Relaxed structures from a DFT study of La on Ge's site in Ge4Se3S (P-1)

They can include metastable forms and reference structures, such as a clean host or a free molecule. Learned potentials proposed many of the starting structures, and made any amorphous part.

A periodic cell (Ge31LaS8Se24, charge +1), relaxed in r2SCAN+rVV10:
64
Lattice="-11.7588 0.0165 -0.0215 3.5389 -2.9523 -10.8487 -3.7098 -11.5476 0.0072" pbc="T T T"
La -11.406 -13.689 -10.021
Ge -5.816 -13.424 -9.504
Ge -1.08 -7.686 -9.502
Ge -6.989 -7.631 -9.543
Ge -3.416 -10.579 -9.423
Ge -9.328 -10.486 -9.419
Ge -4.531 -4.799 -9.367
Ge 1.266 -4.789 -9.412
Se -2.574 -13.819 -9.28
Se -8.389 -13.801 -9.162
Se -5.945 -10.903 -9.223
Se -0.057 -10.841 -9.243
Se -9.459 -7.966 -9.215
Se -3.576 -8.049 -9.213
Se -1.232 -5.155 -9.207
Se -7.065 -5.084 -9.131
S -2.962 -10.938 -7.063
S -8.874 -10.87 -7.036
Se -6.533 -7.978 -7.041
Se -0.662 -7.983 -6.995
S -4.095 -5.156 -7.016
S -10.02 -5.087 -7.039
Se -7.662 -2.174 -6.994
Se -1.755 -2.213 -7.009
Ge -2.909 -13.364 -6.804
Ge -12.326 -10.53 -6.797
Ge -6.482 -10.52 -6.737
Ge -4.017 -7.581 -6.725
Ge -9.917 -7.504 -6.703
Ge -1.705 -4.758 -6.716
Ge -8.873 -13.278 -6.64
Ge -7.649 -4.677 -6.597
Ge -8.955 -1.175 -4.255
Ge -10.187 -9.736 -4.168
Ge -2.024 -6.884 -4.153
Ge 0.44 -3.968 -4.188
Ge -3.178 -1.178 -4.158
Ge -4.359 -9.719 -4.12
Ge -7.885 -6.952 -4.123
Ge -5.463 -3.996 -4.128
Se -4.331 -12.279 -3.908
Se -10.179 -12.271 -3.811
S -7.813 -9.364 -3.751
S -1.958 -9.333 -3.835
Se -11.266 -6.475 -3.843
Se -5.379 -6.532 -3.791
S -8.94 -3.567 -3.819
S -3.085 -3.583 -3.8
Se -10.749 -9.327 -1.657
Se -11.873 -3.578 -1.68
Se -9.469 -0.644 -1.656
Ge -13.2 -9.63 -1.589
Se -4.827 -9.394 -1.589
Se -2.444 -6.453 -1.636
Se -8.345 -6.442 -1.631
Se -5.976 -3.6 -1.634
Se -3.55 -0.718 -1.634
Ge -0.232 -1.145 -1.524
Ge -7.375 -9.744 -1.366
Ge -8.492 -3.91 -1.425
Ge -2.644 -3.924 -1.413
Ge -10.833 -6.791 -1.328
Ge -4.925 -6.831 -1.266
Ge -6.057 -1.085 -1.299

A periodic cell (Ge31LaS8Se24, charge +1), relaxed in r2SCAN+rVV10:
64
Lattice="-11.7588 0.0165 -0.0215 3.5389 -2.9523 -10.8487 -3.7098 -11.5476 0.0072" pbc="T T T"
Ge -11.838 -13.345 -9.68
Ge -5.897 -13.41 -9.506
Ge -9.394 -10.505 -9.545
Ge -1.05 -7.679 -9.477
Ge -6.972 -7.64 -9.539
Ge 1.334 -4.757 -9.473
Ge -4.519 -4.804 -9.42
Se -8.394 -13.804 -9.259
Se -2.553 -13.774 -9.256
Se -0.131 -10.867 -9.285
Ge -3.437 -10.602 -9.317
Se -9.474 -7.981 -9.265
Se -5.997 -10.884 -9.18
Se -3.554 -8.054 -9.219
Se -7.041 -5.116 -9.21
Se -1.178 -5.128 -9.248
S -8.976 -10.895 -7.123
S -4.074 -5.16 -7.061
S -9.966 -5.064 -7.108
Se -7.635 -2.169 -7.142
S -3.088 -10.969 -6.953
Se -6.528 -7.962 -7.024
Se -0.597 -7.895 -6.975
Se -1.797 -2.229 -7.018
Ge -8.83 -13.322 -6.788
Ge -9.876 -7.463 -6.754
Ge -1.685 -4.773 -6.756
Ge -3.008 -13.36 -6.717
Ge -6.525 -10.483 -6.713
Ge -3.999 -7.576 -6.744
Ge -7.609 -4.728 -6.733
La -11.994 -10.78 -6.265
Ge -4.294 -9.852 -4.294
Ge -1.939 -6.977 -4.279
Ge -5.438 -3.971 -4.173
Ge -3.118 -1.208 -4.195
Ge -7.894 -6.859 -4.136
Ge 0.392 -3.975 -4.134
Ge -10.177 -9.583 -3.976
Ge -9.124 -1.202 -3.974
Se -10.267 -12.193 -3.872
S -1.87 -9.447 -3.903
Se -5.387 -6.495 -3.851
Se -4.299 -12.361 -3.838
S -7.857 -9.288 -3.785
Se -11.219 -6.5 -3.847
S -3.061 -3.602 -3.814
S -8.977 -3.533 -3.791
Se -4.817 -9.4 -1.757
Se -2.424 -6.527 -1.726
Se -11.871 -3.593 -1.653
Se -5.982 -3.55 -1.678
Se -3.565 -0.688 -1.69
Se -10.759 -9.303 -1.587
Se -8.324 -6.413 -1.621
Se -9.469 -0.676 -1.577
Ge -13.304 -9.662 -1.504
Ge -7.316 -9.711 -1.394
Ge -4.906 -6.884 -1.351
Ge -2.62 -4.002 -1.431
Ge -8.479 -3.902 -1.387
Ge -10.828 -6.742 -1.314
Ge -6.043 -1.051 -1.321
Ge -0.244 -1.086 -1.301

A periodic cell (Ge31LaS8Se24, charge +1), relaxed in r2SCAN+rVV10:
64
Lattice="-11.7588 0.0165 -0.0215 3.5389 -2.9523 -10.8487 -3.7098 -11.5476 0.0072" pbc="T T T"
Ge -5.934 -13.402 -9.56
Ge -1.107 -7.665 -9.573
Ge -11.721 -13.46 -9.493
Ge -3.458 -10.553 -9.458
Ge -9.245 -10.539 -9.455
Ge -6.964 -7.59 -9.546
Ge 1.339 -4.883 -9.438
Ge -4.578 -4.75 -9.43
Se -2.48 -13.86 -9.28
Se -0.036 -10.923 -9.29
Se -5.96 -10.883 -9.187
Se -9.451 -8.014 -9.238
Se -3.588 -8.044 -9.215
Se -1.186 -5.161 -9.215
Se -8.416 -13.757 -9.146
Se -7.089 -5.075 -9.149
S -8.868 -10.851 -7.055
S -10.008 -5.143 -7.067
S -4.092 -5.132 -7.055
S -2.91 -10.994 -7.037
Se -6.54 -7.951 -7.027
Se -0.636 -8.011 -7.038
Se -7.677 -2.155 -6.959
Se -1.756 -2.244 -7.034
Ge -12.255 -10.451 -6.932
Ge 0.696 -1.911 -6.911
Ge -6.476 -10.474 -6.686
Ge -9.868 -7.56 -6.722
Ge -4.03 -7.542 -6.708
Ge -1.718 -4.79 -6.717
Ge -8.839 -13.247 -6.633
Ge -7.645 -4.738 -6.629
La -13.017 -12.351 -4.542
Ge -1.973 -6.998 -4.17
Ge -11.341 -4.035 -4.153
Ge -4.351 -9.753 -4.084
Ge -10.127 -9.718 -4.129
Ge -7.911 -6.897 -4.107
Ge -5.486 -3.937 -4.122
Ge -3.193 -1.163 -4.111
Se -10.062 -12.231 -3.896
Se -5.397 -6.48 -3.854
S -8.999 -3.636 -3.886
Se -4.287 -12.293 -3.783
S -7.773 -9.316 -3.792
Se -11.259 -6.565 -3.834
S -3.1 -3.562 -3.805
S -1.936 -9.458 -3.734
Se -2.466 -6.478 -1.684
Se -6.02 -3.563 -1.65
Se -10.706 -9.383 -1.614
Se -4.853 -9.353 -1.617
Se -8.341 -6.451 -1.615
Se -11.859 -3.612 -1.646
Se -9.391 -0.716 -1.554
Se -3.517 -0.691 -1.615
Ge -8.556 -3.888 -1.526
Ge -7.372 -9.69 -1.423
Ge -4.96 -6.815 -1.366
Ge -2.614 -3.946 -1.432
Ge -6.051 -1.033 -1.388
Ge -13.21 -9.755 -1.327
Ge -10.828 -6.858 -1.313
Ge -0.12 -1.114 -1.253

A periodic cell (Ge71LaS18Se54, charge +1), relaxed in r2SCAN+rVV10:
144
Lattice="7.2487 8.5952 -10.8559 7.1351 8.7137 10.8612 10.3895 -8.62 10.8881" pbc="T T T"
S 5.493 6.375 -7.074
Ge 7.854 6.732 -6.741
Ge 7.553 4.621 -4.126
Ge 10.013 7.608 -4.136
Se 10.074 5.058 -3.854
S 12.392 7.984 -3.798
Se 4.698 2.171 -1.657
Se 10.58 2.169 -1.646
Se 7.109 5.069 -1.635
Se 12.985 5.083 -1.617
Se 9.478 7.961 -1.645
Se 11.898 10.863 -1.639
Ge 8.061 1.802 -1.453
Ge 2.174 1.853 -1.459
Ge 13.934 1.874 -1.412
Ge 4.593 4.698 -1.365
Ge 6.958 7.596 -1.395
Ge 12.839 7.621 -1.422
Ge 11.791 13.404 -1.395
Ge 10.481 4.708 -1.349
Ge 9.407 10.483 -1.312
Ge 6.035 1.089 1.341
Ge 11.893 1.068 1.346
Ge 17.752 1.11 1.266
Ge 10.865 6.819 1.35
Ge 15.635 12.627 1.336
Ge 8.46 3.918 1.447
Ge 16.76 6.831 1.416
Ge 13.299 9.676 1.429
Ge 14.386 3.865 1.544
Se 3.52 0.72 1.58
Se 9.386 0.686 1.612
Se 15.26 0.672 1.624
Se 11.82 3.595 1.641
Se 17.67 3.618 1.609
Se 8.349 6.462 1.621
Se 10.765 9.358 1.625
Se 16.627 9.391 1.633
Se 13.132 12.222 1.616
Se 15.528 15.167 1.634
Se 5.916 3.619 1.663
Se 14.254 6.422 1.655
S 4.109 -2.176 3.788
S 9.991 -2.218 3.798
Se 6.431 0.733 3.846
Se 12.277 0.685 3.849
Se 18.205 0.722 3.804
S 2.943 3.582 3.752
S 8.902 3.562 3.808
S 7.852 9.332 3.799
S 13.734 9.323 3.798
Se 16.036 12.293 3.839
S 14.745 3.472 3.89
Se 11.269 6.485 3.852
Se 17.197 6.578 3.906
Se 10.169 12.257 3.852
Ge 12.367 -1.851 4.135
Ge 6.495 -1.814 4.119
Ge 3.097 1.139 4.054
Ge 8.959 1.134 4.109
Ge 14.791 1.082 4.123
Ge 11.303 3.928 4.126
Ge 5.389 3.991 4.147
Ge 7.914 6.907 4.111
Ge 13.802 6.896 4.12
Ge 10.24 9.703 4.117
Ge 16.118 9.723 4.12
Ge 12.695 12.659 4.111
La 17.567 3.682 4.61
Ge 13.491 4.679 6.632
Ge 15.864 7.548 6.642
Ge 12.055 -3.983 6.74
Ge 6.179 -3.942 6.743
Ge 8.629 -1.008 6.732
Ge 14.464 -1.035 6.744
Ge 5.089 1.807 6.722
Ge 10.966 1.765 6.724
Ge 7.58 4.767 6.711
Ge 9.905 7.576 6.712
Ge 12.368 10.534 6.715
Ge 18.269 10.559 6.726
Ge 16.763 1.7 6.931
Ge 19.387 4.869 6.925
Se 8.701 -3.552 7.013
Se 14.582 -3.573 7.021
Se 7.613 2.218 7
Se 13.51 2.154 7.022
Se 19.327 2.252 7.023
S 9.958 5.145 7.034
S 15.936 5.058 6.968
Se 12.427 7.985 6.987
Se 18.355 7.992 7.028
S 14.755 10.918 7.043
S 11.018 -0.646 7.066
S 16.876 -0.638 7.099
S 21.702 5.181 7.101
S 20.641 10.942 7.071
Se 12.973 5.083 9.143
Se 9.207 -6.423 9.224
Se 11.619 -3.533 9.233
Se 13.974 -0.683 9.243
Se 8.112 -0.65 9.225
Se 10.544 2.243 9.215
Se 7.05 5.129 9.202
Se 9.464 8.025 9.206
Se 15.375 7.967 9.159
Se 16.399 2.216 9.316
Se 18.809 5.134 9.311
Se 21.225 8.044 9.254
Ge 11.445 -1 9.444
Ge 10.438 4.785 9.398
Ge 16.262 4.783 9.38
Ge 9.111 -3.893 9.527
Ge 13.848 1.841 9.545
Ge 8.03 1.882 9.507
Ge 12.87 7.61 9.473
Ge 6.961 7.669 9.494
Ge 18.721 7.71 9.551
Ge 12.917 -4.639 12.221
Ge 15.358 -1.775 12.226
Ge 14.265 4.02 12.207
Ge 11.9 1.132 12.28
Ge 17.81 1.071 12.328
Ge 20.164 3.98 12.251
Ge 22.582 6.847 12.299
Ge 10.813 6.884 12.274
Ge 16.689 6.861 12.292
Se 12.843 -2.096 12.485
Se 15.283 0.759 12.508
Se 17.654 3.614 12.505
Se 11.756 3.674 12.47
Se 14.166 6.549 12.486
Se 20.06 6.514 12.513
Se 15.766 -2.1 14.735
S 12.369 0.808 14.652
Se 14.673 3.684 14.708
Ge 12.434 -1.597 14.978
Ge 14.749 1.146 14.989
Ge 11.309 4.113 14.966
Ge 17.196 4.076 14.99
Ge 14.415 -0.956 17.607
Ge 16.879 1.942 17.593
Se 16.936 -0.61 17.88
S 19.261 2.309 17.924

A periodic cell (Ge31LaS8Se24, charge +1), relaxed in HSE06:
64
Lattice="-11.7588 0.0165 -0.0215 3.5389 -2.9523 -10.8487 -3.7098 -11.5476 0.0072" pbc="T T T"
Ge -11.832 -13.336 -9.669
Ge -5.9 -13.405 -9.502
Ge -9.4 -10.504 -9.535
Ge -1.05 -7.667 -9.463
Ge -6.975 -7.627 -9.533
Ge 1.328 -4.75 -9.473
Ge -4.523 -4.799 -9.425
Se -8.394 -13.803 -9.257
Se -2.545 -13.769 -9.253
Se -0.135 -10.862 -9.274
Ge -3.444 -10.593 -9.304
Se -9.471 -7.977 -9.259
Se -1.183 -5.116 -9.253
Se -6.007 -10.877 -9.188
Se -3.55 -8.048 -9.211
Se -7.046 -5.098 -9.214
S -8.98 -10.895 -7.125
S -4.075 -5.159 -7.074
S -9.968 -5.07 -7.122
Se -7.641 -2.164 -7.146
S -3.084 -10.974 -6.95
Se -6.533 -7.96 -7.029
Se -0.604 -7.896 -6.962
Se -1.814 -2.229 -7.021
Ge -8.838 -13.311 -6.793
Ge -9.885 -7.46 -6.754
Ge -1.693 -4.77 -6.768
Ge -3.024 -13.355 -6.729
Ge -6.531 -10.483 -6.726
Ge -4.007 -7.567 -6.747
Ge -7.619 -4.725 -6.745
La -12.001 -10.777 -6.294
Ge -4.285 -9.851 -4.27
Ge -1.93 -6.979 -4.26
Ge -5.432 -3.973 -4.16
Ge -3.11 -1.215 -4.185
Ge -7.886 -6.861 -4.138
Ge 0.394 -3.973 -4.133
Ge -10.169 -9.593 -3.96
Ge -9.103 -1.215 -3.971
Se -10.259 -12.193 -3.884
S -1.861 -9.446 -3.909
Se -4.291 -12.358 -3.837
S -7.862 -9.284 -3.776
Se -11.209 -6.494 -3.846
Se -5.378 -6.498 -3.849
S -3.06 -3.602 -3.802
S -8.976 -3.535 -3.781
Se -4.818 -9.41 -1.752
Se -2.427 -6.53 -1.726
Se -11.864 -3.603 -1.659
Se -5.974 -3.56 -1.672
Se -3.557 -0.693 -1.688
Se -10.76 -9.319 -1.583
Se -8.336 -6.417 -1.636
Se -9.468 -0.68 -1.585
Ge -13.297 -9.673 -1.514
Ge -7.318 -9.718 -1.395
Ge -4.908 -6.89 -1.353
Ge -2.613 -4.005 -1.429
Ge -8.473 -3.906 -1.385
Ge -10.833 -6.759 -1.322
Ge -6.038 -1.057 -1.332
Ge -0.237 -1.096 -1.315

A periodic cell (Ge31LaS8Se24, net moment 1 μB), relaxed in HSE06:
64
Lattice="-11.7588 0.0165 -0.0215 3.5389 -2.9523 -10.8487 -3.7098 -11.5476 0.0072" pbc="T T T"
Ge -11.843 -13.333 -9.685
Ge -5.886 -13.417 -9.511
Ge -9.401 -10.507 -9.547
Ge -1.039 -7.678 -9.463
Ge -6.974 -7.627 -9.548
Ge 1.328 -4.753 -9.476
Ge -4.526 -4.804 -9.427
Se -8.381 -13.808 -9.259
Se -2.55 -13.77 -9.252
Se -0.14 -10.85 -9.275
Ge -3.441 -10.604 -9.308
Se -9.467 -7.985 -9.256
Se -1.185 -5.119 -9.253
Se -6.003 -10.886 -9.185
Se -3.542 -8.055 -9.201
Se -7.053 -5.1 -9.211
S -8.981 -10.891 -7.124
S -4.082 -5.158 -7.062
S -9.961 -5.057 -7.11
Se -7.641 -2.152 -7.141
Se -6.535 -7.955 -7.027
Se -0.594 -7.899 -6.953
Se -1.803 -2.238 -7.015
S -3.092 -10.972 -6.936
Ge -8.84 -13.311 -6.784
Ge -1.701 -4.779 -6.751
Ge -3.013 -13.357 -6.707
Ge -6.525 -10.486 -6.718
Ge -4.011 -7.57 -6.733
Ge -9.879 -7.454 -6.735
Ge -7.615 -4.721 -6.728
La -11.996 -10.769 -6.274
Ge -4.271 -9.865 -4.292
Ge -1.914 -6.979 -4.27
Ge -5.422 -3.974 -4.162
Ge -3.103 -1.22 -4.195
Ge -7.891 -6.858 -4.135
Ge 0.39 -3.976 -4.139
Ge -10.159 -9.585 -3.967
Ge -9.11 -1.222 -3.979
Se -10.26 -12.202 -3.893
S -1.853 -9.463 -3.914
Se -4.281 -12.366 -3.826
S -7.853 -9.277 -3.774
Se -11.193 -6.507 -3.848
Se -5.373 -6.504 -3.85
S -3.051 -3.61 -3.797
S -8.98 -3.541 -3.781
Se -4.82 -9.408 -1.748
Se -2.411 -6.538 -1.726
Se -11.861 -3.608 -1.652
Se -5.967 -3.56 -1.668
Se -3.547 -0.698 -1.687
Se -10.753 -9.315 -1.581
Se -8.334 -6.414 -1.619
Se -9.462 -0.686 -1.584
Ge -13.292 -9.674 -1.506
Ge -7.316 -9.718 -1.372
Ge -2.609 -4.011 -1.41
Ge -8.47 -3.9 -1.374
Ge -4.899 -6.89 -1.346
Ge -10.834 -6.75 -1.305
Ge -6.029 -1.059 -1.321
Ge -0.233 -1.093 -1.285

A periodic cell (Ge31LaS8Se24, charge +1), relaxed in DD-RSH-CAM:
64
Lattice="-11.7588 0.0165 -0.0215 3.5389 -2.9523 -10.8487 -3.7098 -11.5476 0.0072" pbc="T T T"
Ge -11.835 -13.34 -9.684
Ge -5.9 -13.407 -9.51
Ge -9.396 -10.505 -9.545
Ge -1.053 -7.671 -9.477
Ge -6.977 -7.631 -9.544
Ge 1.331 -4.753 -9.477
Ge -4.519 -4.803 -9.428
Se -8.397 -13.804 -9.255
Se -2.55 -13.769 -9.252
Se -0.136 -10.862 -9.279
Ge -3.441 -10.596 -9.31
Se -9.477 -7.977 -9.259
Se -1.184 -5.118 -9.252
Se -6.006 -10.876 -9.185
Se -3.556 -8.049 -9.213
Se -7.046 -5.102 -9.212
Se -7.641 -2.162 -7.152
S -8.978 -10.896 -7.128
S -4.076 -5.158 -7.069
S -9.968 -5.067 -7.117
Se -6.535 -7.956 -7.029
Se -0.609 -7.891 -6.967
Se -1.814 -2.226 -7.02
S -3.087 -10.968 -6.949
Ge -8.835 -13.312 -6.783
Ge -1.693 -4.771 -6.758
Ge -3.021 -13.351 -6.716
Ge -6.532 -10.481 -6.714
Ge -4.006 -7.566 -6.738
Ge -9.885 -7.458 -6.745
Ge -7.618 -4.724 -6.734
La -12.001 -10.775 -6.286
Ge -4.285 -9.853 -4.286
Ge -1.931 -6.981 -4.276
Ge -5.432 -3.974 -4.171
Ge -3.111 -1.217 -4.198
Ge -7.886 -6.863 -4.147
Ge 0.395 -3.977 -4.141
Ge -10.167 -9.587 -3.963
Ge -9.112 -1.217 -3.974
Se -10.26 -12.195 -3.883
S -1.863 -9.447 -3.909
Se -4.289 -12.364 -3.836
S -7.858 -9.285 -3.777
Se -11.208 -6.501 -3.845
Se -5.375 -6.502 -3.849
S -3.06 -3.603 -3.806
S -8.976 -3.538 -3.784
Se -4.814 -9.409 -1.755
Se -2.422 -6.531 -1.728
Se -11.863 -3.603 -1.658
Se -5.975 -3.559 -1.675
Se -3.554 -0.692 -1.692
Se -10.757 -9.316 -1.579
Se -8.329 -6.418 -1.635
Se -9.465 -0.68 -1.58
Ge -13.301 -9.669 -1.507
Ge -7.318 -9.715 -1.388
Ge -2.616 -4.003 -1.425
Ge -8.476 -3.905 -1.38
Ge -4.906 -6.887 -1.343
Ge -10.83 -6.753 -1.31
Ge -6.038 -1.055 -1.321
Ge -0.237 -1.094 -1.302

A periodic cell (Ge31LaS8Se24, net moment 1 μB), relaxed in DD-RSH-CAM:
64
Lattice="-11.7588 0.0165 -0.0215 3.5389 -2.9523 -10.8487 -3.7098 -11.5476 0.0072" pbc="T T T"
Ge -11.843 -13.334 -9.7
Ge -9.398 -10.508 -9.555
Ge -6.976 -7.628 -9.56
Ge -5.886 -13.418 -9.519
Ge -1.041 -7.677 -9.473
Ge 1.33 -4.755 -9.48
Ge -4.523 -4.808 -9.43
Se -8.381 -13.811 -9.258
Se -2.552 -13.769 -9.251
Se -0.141 -10.848 -9.279
Ge -3.44 -10.605 -9.312
Se -9.471 -7.984 -9.256
Se -1.188 -5.117 -9.255
Se -6.003 -10.884 -9.184
Se -3.547 -8.054 -9.202
Se -7.053 -5.1 -9.211
S -8.98 -10.892 -7.125
S -4.083 -5.155 -7.056
S -9.962 -5.056 -7.105
Se -7.641 -2.151 -7.147
Se -6.54 -7.952 -7.027
Se -0.6 -7.896 -6.953
Se -1.805 -2.238 -7.013
S -3.094 -10.966 -6.932
Ge -8.839 -13.31 -6.775
Ge -3.011 -13.351 -6.694
Ge -6.527 -10.485 -6.707
Ge -4.013 -7.569 -6.724
Ge -9.881 -7.453 -6.723
Ge -1.701 -4.781 -6.742
Ge -7.614 -4.72 -6.718
La -11.996 -10.767 -6.269
Ge -4.27 -9.867 -4.307
Ge -1.913 -6.981 -4.284
Ge -5.421 -3.974 -4.172
Ge 0.389 -3.977 -4.15
Ge -3.103 -1.223 -4.209
Ge -7.891 -6.858 -4.146
Ge -10.158 -9.58 -3.967
Ge -9.116 -1.225 -3.982
Se -10.258 -12.202 -3.894
S -1.855 -9.463 -3.918
Se -5.371 -6.506 -3.85
Se -4.277 -12.37 -3.825
S -7.851 -9.277 -3.775
Se -11.188 -6.511 -3.849
S -3.05 -3.613 -3.802
S -8.98 -3.544 -3.785
Se -4.816 -9.411 -1.748
Se -2.407 -6.539 -1.728
Se -11.86 -3.611 -1.651
Se -5.967 -3.561 -1.669
Se -3.544 -0.698 -1.69
Se -10.751 -9.316 -1.575
Se -8.33 -6.416 -1.618
Se -9.459 -0.686 -1.578
Ge -13.295 -9.671 -1.502
Ge -7.315 -9.716 -1.365
Ge -2.611 -4.009 -1.405
Ge -8.473 -3.901 -1.37
Ge -4.897 -6.891 -1.336
Ge -10.833 -6.748 -1.293
Ge -6.027 -1.058 -1.309
Ge -0.233 -1.095 -1.271
